Relaxed structures: amorphous Sn62Ga27Al6Zn5 oxide

A learned potential made each cell by melting and quenching, and DFT then relaxed it at 0 K.

A cell of the glass, with its volume free (Al2Ga10O64Sn22Zn2), relaxed in r2SCAN+rVV10:
100
Lattice="10.6289 0 0 0 10.6289 0 0 0 10.6289" pbc="T T T"
O 0.471 7.178 0.044
Sn 1.535 0.828 0.205
Al 8.567 1.321 0.301
Ga 2.106 8.055 0.518
Sn 3.136 4.682 0.611
O 8.976 5.542 0.597
O 1.152 4.239 0.658
O 5.159 4.914 0.755
Sn 6.856 8.414 0.783
O 10.399 1.284 0.935
Ga 0.132 5.734 1.099
Ga 4.255 10.539 1.299
O 6.694 3.003 1.358
O 2.863 6.508 1.362
Ga 8.339 4.043 1.497
O 8.778 8.801 1.453
O 6.046 10.154 1.517
O 3.224 9.049 1.73
O 8.238 0.951 2.049
O 2.228 0.753 2.114
O 6.127 7.431 2.338
O 3.459 3.725 2.488
O 4.622 1.258 2.599
Zn 4.159 7.339 2.613
Sn 5.519 4.048 2.656
O 0.964 8.095 2.737
O 7.304 5.006 2.84
Sn 10.041 1.558 2.921
O 9.445 3.453 2.861
O 0.16 5.568 2.928
Sn 6.525 0.803 3.188
Sn 9.025 9.233 3.411
O 0.047 10.375 3.383
Sn 2.959 2.046 3.539
Sn 2.076 9.533 3.615
O 1.028 2.631 3.77
O 4.796 5.644 3.82
Al 0.13 4.134 3.95
O 8.852 7.283 3.888
O 6.421 2.686 4.018
O 7.239 9.789 3.97
Sn 6.922 6.498 4.052
O 3.871 8.598 4.146
Sn 0.39 6.992 4.3
O 8.819 1.545 4.587
O 2.325 0.557 4.864
Ga 3.483 4.912 5.031
O 1.577 5.239 4.952
O 5.264 0.271 5.139
O 3.889 3.039 5.091
Ga 7.989 3.223 5.188
O 1.351 8.489 5.29
O 9.776 4.104 5.453
O 6.989 4.871 5.546
Ga 5.08 9.04 5.484
O 9.392 9.41 5.491
O 6.534 7.742 5.594
O 10.117 6.758 6.1
Ga 8.695 0.511 6.153
Sn 5.229 1.808 6.414
O 4.23 5.618 6.531
O 7.281 2.018 6.557
Sn 1.404 1.15 6.655
Sn 8.504 8.058 6.702
Sn 0.354 5.074 6.898
O 1.57 3.435 7.029
O 10.163 1.175 7.069
Ga 0.963 8.404 7.125
O 4.192 8.551 7.087
O 7.654 9.875 7.209
O 3.258 1.494 7.332
Sn 6.188 5.286 7.368
O 1.67 6.694 7.442
O 7.915 6.423 7.619
O 1.824 10.006 7.683
O 5.084 3.371 7.816
O 5.272 0.406 7.969
Sn 3.555 6.723 8.135
O 10.013 8.476 8.138
Sn 3.031 3.175 8.461
Sn 3.718 9.858 8.549
O 10.086 4.929 8.661
O 5.358 6.369 8.788
Sn 6.916 10.475 8.929
O 7.191 4.44 9.009
O 2.855 5.045 9.204
O 1.402 2.145 9.342
Ga 8.508 5.778 9.36
O 3.058 8.162 9.493
Zn 10.598 3.435 9.834
O 5.771 9.108 9.801
O 8.079 7.626 9.928
O 8.72 10.446 9.916
O 6.905 1.525 9.964
Sn 5.956 3.325 10.106
Sn 9.809 8.713 10.196
O 3.439 0.279 10.27
O 3.956 2.885 10.274
O 8.909 3.017 10.62
O 0.953 9.591 10.596

A cell of the glass, with its volume free (Al2Ga10O66Sn23Zn2), relaxed in r2SCAN+rVV10:
103
Lattice="10.7879 0 0 0 10.7879 0 0 0 10.7879" pbc="T T T"
Sn 6.706 3.601 0.101
O 10.359 1.22 0.305
O 2.184 1.928 0.609
Sn 2.277 8.122 0.646
O 8.39 2.636 0.717
O 9.249 9.206 0.817
O 4.24 8.766 0.873
O 4.932 1.15 1.219
O 8.679 6.306 1.177
O 0.566 7.178 1.233
O 1.111 4.504 1.358
Ga 7.494 9.823 1.56
O 2.103 10.003 1.736
Al 9.502 1.816 1.884
O 6.745 4.452 1.904
Sn 9.707 7.788 2.207
Sn 4.133 10.439 2.282
O 8.363 0.528 2.446
Sn 2.195 2.831 2.354
O 2.783 7.102 2.385
O 3.751 4.046 2.476
Ga 8.565 4.988 2.583
O 7.819 8.235 2.752
O 6.055 10.19 2.767
O 0.32 1.511 2.903
Sn 1.296 5.772 2.912
O 9.292 3.296 2.955
O 10.127 6.089 3.276
O 3.08 1.228 3.409
Sn 5.456 4.47 3.445
O 10.636 9.166 3.537
O 5.294 6.462 3.613
Sn 1.413 10.554 3.568
O 6.015 2.359 3.861
O 1.299 3.774 3.937
O 3.212 9.48 4.013
Sn 7.151 0.618 4.148
O 7.605 5.531 4.114
Sn 3.676 7.466 4.271
Sn 10.371 2.737 4.582
Sn 7.068 7.567 4.563
O 2.164 6.18 4.681
O 5.389 8.539 4.898
O 7.757 9.661 4.933
Ga 9.556 9.318 5.046
O 9.066 1.22 5.109
O 4.494 4.174 5.216
Sn 4.516 2.131 5.255
O 0.891 0.271 5.375
O 5.389 0.349 5.362
Zn 2.458 4.424 5.535
O 9.115 7.519 5.506
O 10.004 4.433 5.601
Ga 8.203 5.13 5.891
O 2.729 2.447 6.016
O 7.541 3.411 5.952
O 3.495 7.805 6.348
O 6.807 6.494 6.362
Sn 4.564 9.573 6.38
O 0.282 2.348 6.574
Al 1.772 1.132 6.682
O 9.845 9.659 6.831
O 3.007 10.621 7.046
Sn 9.702 0.813 7.143
O 7.632 0.597 7.328
O 5.072 2.204 7.267
O 1.629 5.035 7.282
Sn 9.821 7.595 7.482
O 0.935 7.999 7.462
Sn 7.041 2.573 7.616
Sn 10.567 4.191 7.589
O 9.113 5.656 7.553
O 4.099 5.734 7.944
Ga 5.939 6.198 7.924
Sn 2.442 6.856 7.946
O 5.81 9.393 7.975
O 9.179 2.588 8.247
Sn 4.204 3.778 8.249
O 6.149 4.366 8.171
O 0.936 0.679 8.306
Ga 7.536 9.962 8.63
O 8.32 8.223 8.652
Ga 2.272 10.056 8.728
O 2.83 2.521 8.879
O 3.347 8.424 8.922
O 9.17 0.018 9.232
O 0.279 3.993 9.533
O 6.889 1.99 9.571
O 10.188 6.697 9.613
O 6.13 7.062 9.603
O 3.83 10.702 9.674
Zn 1.02 2.236 9.846
Sn 5.077 8.949 9.843
Ga 8.807 1.782 9.941
O 7.917 4.745 9.887
Sn 8.22 6.654 10.037
O 2.179 6.482 10.055
O 1.166 9.361 10.121
O 4.764 3.562 10.317
Sn 3.926 1.712 10.454
O 6.804 9.789 10.514
Ga 10.392 10.193 10.549
Ga 0.618 5.565 10.563

A cell of the glass, with its volume free (Al2Ga10O66Sn23Zn2), relaxed in r2SCAN+rVV10:
103
Lattice="10.818 0 0 0 10.818 0 0 0 10.818" pbc="T T T"
Sn 1.331 1.717 0.003
Ga 9.531 7.187 0.117
O 8.932 1.01 0.197
O 10.781 3.192 0.156
O 7.841 3.352 0.214
O 5.248 3.785 0.158
O 2.914 10.716 0.172
O 4.764 8.579 0.311
Sn 6.804 5.069 0.549
O 10.072 8.889 0.701
Sn 1.29 9.413 0.948
Sn 5.032 10.536 0.868
Sn 3.77 6.885 0.974
O 2.731 5.034 1.19
O 8.383 6.244 1.221
O 0.414 0.409 1.347
Ga 9.123 2.588 1.326
O 1.968 7.58 1.32
Sn 3.77 3.254 1.448
Sn 0.759 4.759 1.575
Sn 8.981 10.403 1.607
O 6.962 10.097 1.725
O 5.357 6.066 1.779
O 1.918 2.431 1.933
O 4.659 1.438 1.969
O 9.885 3.938 2.314
O 8.771 1.354 2.726
O 7.178 4.46 2.721
O 10.686 6.417 2.71
O 4.643 9.578 2.795
O 1.808 9.888 2.981
Ga 1.572 0.954 3.084
Sn 8.884 5.441 3.184
O 9.607 9.51 3.213
O 4.475 3.689 3.297
Ga 5.613 5.13 3.39
O 1.47 4.56 3.534
Ga 6.338 9.911 3.492
Ga 4.826 1.861 3.844
Ga 3.235 9.216 3.918
O 2.9 7.227 3.96
O 6.334 0.806 4.228
O 0.269 1.717 4.158
O 3.095 1.081 4.277
Sn 1.093 6.466 4.312
Ga 9.234 1.345 4.512
O 8.374 6.817 4.458
O 5.619 6.429 4.633
O 7.037 8.927 4.802
O 9.55 4.274 4.873
Sn 9.072 8.774 4.918
Sn 0.643 3.474 5.077
Al 4.117 6.991 5.345
O 0.062 7.818 5.429
O 4.022 8.724 5.53
O 9.475 10.702 5.644
O 8.019 2.236 5.714
O 5.005 2.566 5.722
O 0.969 5.311 5.95
Ga 7.06 6.808 5.915
O 2.284 3.13 6.192
O 4.703 0.119 6.259
Sn 6.451 1.144 6.322
Sn 3.186 1.39 6.327
O 3.73 5.615 6.26
O 7.108 4.981 6.468
O 10.468 2.441 6.628
Zn 5.291 4.344 6.649
O 8.504 7.854 6.74
Sn 8.777 3.864 6.76
Al 5.162 9.323 6.831
O 1.753 10.798 6.853
O 5.739 7.581 7.132
O 6.801 10.136 7.155
Sn 10.601 0.511 7.353
Sn 2.372 4.856 7.487
Sn 10.466 7.252 7.452
O 10.332 9.34 7.724
O 9.815 5.344 7.753
O 1.532 6.766 7.942
O 6.426 2.318 8.112
O 4.157 4.036 8.182
O 3.552 1.208 8.339
Sn 8.31 9.27 8.316
O 8.788 0.477 8.402
O 4.185 9.184 8.367
O 8.975 3.221 8.71
Sn 2.558 10.286 8.835
O 1.333 3.949 8.856
O 0.86 0.721 9.179
O 9.31 7.569 9.176
Sn 4.704 2.538 9.338
Ga 10.439 4.322 9.297
Sn 5.423 7.699 9.28
Sn 7.771 1.799 9.577
O 6.545 6.107 9.733
O 6.933 8.996 9.672
O 3.709 6.587 9.817
Zn 1.728 6.955 9.821
O 1.468 8.895 9.798
O 5.846 1.005 10.268
O 3.065 2.602 10.5
O 0.102 5.837 10.67

A cell of the glass, with its volume free (Al3Ga9O63Sn22Zn), relaxed in r2SCAN+rVV10:
98
Lattice="10.7051 0 0 0 10.7051 0 0 0 10.7051" pbc="T T T"
Sn 10.637 0.359 0.191
O 4.627 0.112 0.338
Sn 4.682 6.615 0.256
O 8.407 6.842 0.313
Sn 10.07 3.607 0.445
O 5.793 4.869 0.398
O 8.03 3.679 0.569
O 1.324 4.2 0.562
O 3.433 8.104 0.588
O 6.935 9.189 0.559
O 1.809 1.143 0.752
Ga 2.573 2.906 0.778
Sn 10.257 7.554 0.843
O 0.435 9.466 1.53
O 6.73 1.2 1.618
O 9.995 1.847 1.587
Sn 7.496 5.434 1.608
O 6.101 6.995 1.737
O 9.665 5.179 1.839
O 3.843 2.412 1.999
O 1.181 6.796 1.978
Sn 2.35 8.533 2.213
Sn 4.806 0.566 2.332
Ga 7.042 8.616 2.364
O 8.495 9.937 2.586
Sn 8.462 1.188 2.67
O 9.502 7.616 2.747
O 3.016 10.379 2.689
O 3.362 4.803 3.207
O 5.672 9.665 3.178
Zn 1.591 0.742 3.397
O 7.163 4.789 3.43
O 3.659 7.651 3.445
Ga 10.093 9.327 3.442
Sn 10.681 6.027 3.507
O 5.504 1.751 3.84
O 10.475 0.538 3.871
Sn 3.987 3.122 3.908
O 1.146 8.731 3.949
O 0.047 4.1 4.097
O 7.086 7.703 4.091
O 8.249 2.129 4.344
Al 3.321 6.145 4.271
O 2.76 1.72 4.587
Sn 5.183 8.406 4.727
Ga 6.361 5.294 4.992
O 1.713 6.189 4.984
O 9.391 9.41 5.239
O 4.754 6.421 5.299
O 9.814 6.621 5.265
Sn 9.471 3.551 5.43
O 5.182 3.803 5.381
Sn 6.564 2.251 5.562
Ga 1.896 8.825 5.629
O 3.666 9.361 5.673
Ga 10.31 0.253 5.831
Sn 8.272 7.878 5.842
O 7.616 3.925 6.027
O 1.42 10.57 6.137
O 6.493 9.006 6.214
O 5.188 0.981 6.33
Sn 3.173 0.846 6.433
O 7.046 6.361 6.396
O 10.146 2.004 6.499
Ga 0.738 6.034 6.564
O 7.633 1.069 6.919
O 2.835 2.73 7.001
O 10.111 4.782 6.965
O 1.049 7.876 7.036
Ga 6.27 10.504 7.243
O 9.931 10.397 7.687
Ga 6.147 6.074 7.936
O 8.883 7.801 7.933
O 1.814 5.293 8.032
O 5.281 4.454 8.212
O 3.692 10.635 8.162
Sn 9.192 1.461 8.305
Sn 3.337 3.987 8.382
Al 9.144 4.837 8.404
O 8.408 3.241 8.586
Sn 0.044 8.752 8.554
O 6.753 9.838 8.846
O 7.605 5.496 8.933
O 5.725 7.304 9.274
O 6.047 1.898 9.397
Sn 7.646 8.159 9.646
O 1.23 10.14 9.562
O 10.663 2.102 9.691
Sn 6.701 3.707 9.683
O 10.317 5.007 9.685
O 3.275 2.549 9.799
Al 1.393 5.574 9.829
Sn 3.01 0.459 9.886
O 0.776 7.272 9.917
O 3.244 5.439 10.048
O 8.635 0.719 10.161
O 9.546 9.019 10.209
Sn 6.644 0.344 10.475

A cell of the glass, with its volume free (Al2Ga10O64Sn22Zn2), relaxed in r2SCAN+rVV10:
100
Lattice="10.7376 0 0 0 10.7376 0 0 0 10.7376" pbc="T T T"
O 6.209 8.619 0.106
Sn 7.891 1.868 0.632
Sn 5.215 4.358 0.616
O 4.458 6.352 0.619
O 5.956 2.432 0.695
O 0.821 2.79 0.651
O 0.994 8.541 0.738
Sn 10.627 10.243 0.711
O 10.151 5.596 0.796
O 6.898 5.643 1.125
O 9.007 9.15 1.06
O 9.667 1.163 1.221
O 3.281 1.843 1.448
Ga 5.882 7.353 1.402
Sn 4.987 0.662 1.483
Sn 0.736 6.86 1.705
O 8.652 3.394 1.844
O 1.824 5.195 1.857
O 4.112 9.669 1.941
O 7.108 0.407 2.14
Sn 8.611 5.433 2.148
Sn 10.441 2.575 2.508
O 4.561 4.316 2.464
Ga 8.065 9.507 2.593
O 0.805 10.582 2.594
O 7.148 7.962 2.743
Ga 3.442 5.945 2.826
O 4.865 7.105 3.004
O 2.197 7.522 2.957
Sn 2.495 9.489 3.018
O 9.978 6.948 3.053
O 4.986 1.558 3.3
Sn 3.386 2.911 3.313
O 1.38 2.693 3.615
O 9.481 1.475 3.939
O 10.038 4.296 3.886
O 7.607 5.593 3.893
Zn 7.469 1.345 4.05
O 9.166 9.446 4.109
O 2.841 4.778 4.167
Ga 6.32 6.961 4.168
Ga 10.552 0.006 4.321
O 3.043 0.114 4.406
Ga 1.078 4.551 4.554
O 7.095 3.116 4.68
O 1.005 9.208 4.77
Sn 10.314 7.674 4.923
Ga 4.697 0.924 5.086
O 6.38 0.12 5.209
O 5.067 5.762 5.19
O 4.239 2.797 5.3
Ga 5.606 3.99 5.443
Sn 8.494 4.418 5.364
O 0.931 6.269 5.507
O 6.343 7.956 5.782
O 3.488 8.487 5.816
O 9.07 6.304 5.989
O 0.511 0.692 6.137
Sn 2.369 10.079 6.169
O 1.223 3.938 6.314
Sn 4.544 7.07 6.595
O 9.68 8.719 6.561
O 6.838 4.736 6.695
Sn 6.985 9.619 6.712
O 3.784 0.657 6.752
O 9.118 3.313 6.955
O 8.371 0.284 7.183
Al 1.292 5.591 7.233
Sn 0.238 2.743 7.502
O 3.023 5.953 7.568
Sn 10.264 10.332 7.657
O 1.447 9.632 7.845
Sn 9.127 7.145 7.85
O 6.38 2.156 8.045
O 5.549 10.053 8.04
O 0.403 6.965 8.077
O 7.734 8.503 8.276
O 5.259 7.192 8.441
Sn 4.661 1.197 8.499
Al 8.079 1.491 8.501
O 10.137 1.371 8.644
Sn 7.279 4.294 8.561
O 0.752 4.325 8.681
O 2.894 1.994 8.968
O 8.506 5.745 9.026
O 5.554 4.654 9.415
Sn 1.32 8.337 9.422
O 10.144 9.225 9.403
Sn 3.767 6.172 9.479
O 3.299 8.303 9.495
Ga 5.006 9.031 9.519
O 8.279 2.947 9.639
O 7.792 0.447 9.93
Zn 7.93 9.228 10.118
O 1.751 6.474 10.246
O 4.683 0.156 10.26
O 3.267 4.309 10.344
O 1.435 0.043 10.397
Sn 1.249 4.565 10.638
Ga 2.242 1.644 10.656

A cell of the glass, with its volume free (Al2Ga10O66Sn23Zn2), relaxed in r2SCAN+rVV10:
103
Lattice="10.672 0 0 0 10.672 0 0 0 10.672" pbc="T T T"
Sn 6.103 0.852 0.139
O 5.318 5.59 0.096
O 7.267 9.928 0.125
Ga 2.218 1.962 0.197
O 5.693 2.847 0.35
Sn 1.253 4.943 0.487
Ga 8.72 5.733 0.464
O 4.886 8.077 0.509
Al 6.718 8.331 0.705
Sn 3.511 9.54 0.701
O 2.919 3.594 1.029
O 8.298 7.366 1.118
O 7.874 1.575 1.199
O 2.43 0.505 1.264
Ga 4.201 6.558 1.327
Ga 10.135 8.519 1.328
Ga 7.126 3.302 1.543
O 2.226 6.54 1.482
O 10.385 0.942 1.642
O 5.019 0.035 1.678
O 8.671 4.327 1.659
O 1.131 9.157 2.106
O 0.599 4.356 2.371
O 10.357 7.011 2.467
O 6.624 8.61 2.476
O 9.068 9.371 2.532
O 4.076 5.29 2.648
O 6.63 6.132 2.709
O 3.57 8.58 2.759
Sn 8.747 0.626 2.883
Sn 1.209 0.34 2.979
O 6.131 3.113 3.028
Sn 2.5 4.111 3.17
Sn 8.189 7.4 3.249
Al 9.657 4.287 3.349
Sn 1.541 7.446 3.258
O 2.113 2.133 3.442
Sn 5.274 9.685 3.437
O 8.789 2.637 3.754
Sn 5.647 4.901 3.83
O 7.206 0.131 4.051
O 8.779 5.628 4.179
O 10.289 0.583 4.271
O 1.887 5.69 4.391
O 4.877 0.671 4.525
O 3.931 3.578 4.583
O 2.299 10.537 4.644
Zn 6.464 1.984 4.679
O 10.625 3.889 4.979
O 0.847 8.249 5.013
O 5.894 8.606 5.046
Sn 3.278 1.633 5.128
O 8.651 8.289 5.06
O 4.783 5.956 5.352
O 6.464 3.905 5.495
Sn 9.683 2.155 5.575
Zn 7.879 5.281 5.931
Sn 7.419 9.711 5.961
Ga 2.021 9.418 6.112
O 2.077 2.837 6.192
Sn 1.277 4.853 6.228
O 7.941 1.03 6.301
Ga 5.106 7.54 6.386
Sn 4.7 4.231 6.527
Sn 10.09 7.82 6.518
O 3.275 8.176 6.594
O 4.678 2.164 6.673
O 8.618 3.37 7.018
O 9.395 5.951 6.985
O 6.734 6.575 6.955
O 10.581 1.279 7.076
O 2.819 0.375 7.208
O 3.038 5.129 7.177
O 0.994 6.617 7.349
O 5.916 9.775 7.324
O 0.673 9.225 7.428
O 8.639 8.945 7.471
Sn 4.755 0.561 7.933
Sn 1.536 1.977 7.916
O 0.654 3.906 7.988
Ga 8.052 1.802 8.079
Sn 2.743 6.956 8.288
O 4.675 7.24 8.341
O 5.407 4.381 8.41
Sn 9.505 4.568 8.484
O 6.367 1.455 8.838
Sn 6.294 6.248 8.891
O 8.927 0.433 9.136
Ga 0.852 9.573 9.22
O 3.138 2.451 9.259
Ga 8.332 9.297 9.294
O 8.833 2.927 9.52
O 7.891 5.246 9.549
O 1.011 0.749 9.579
O 7.146 7.849 9.659
O 2.693 5.454 9.783
O 2.351 8.615 9.792
O 4.397 0.051 9.87
Sn 4.286 4.017 10.067
O 10.342 5.647 10.18
O 10.069 8.907 10.18
Sn 9.841 1.574 10.518
O 0.663 2.99 10.635
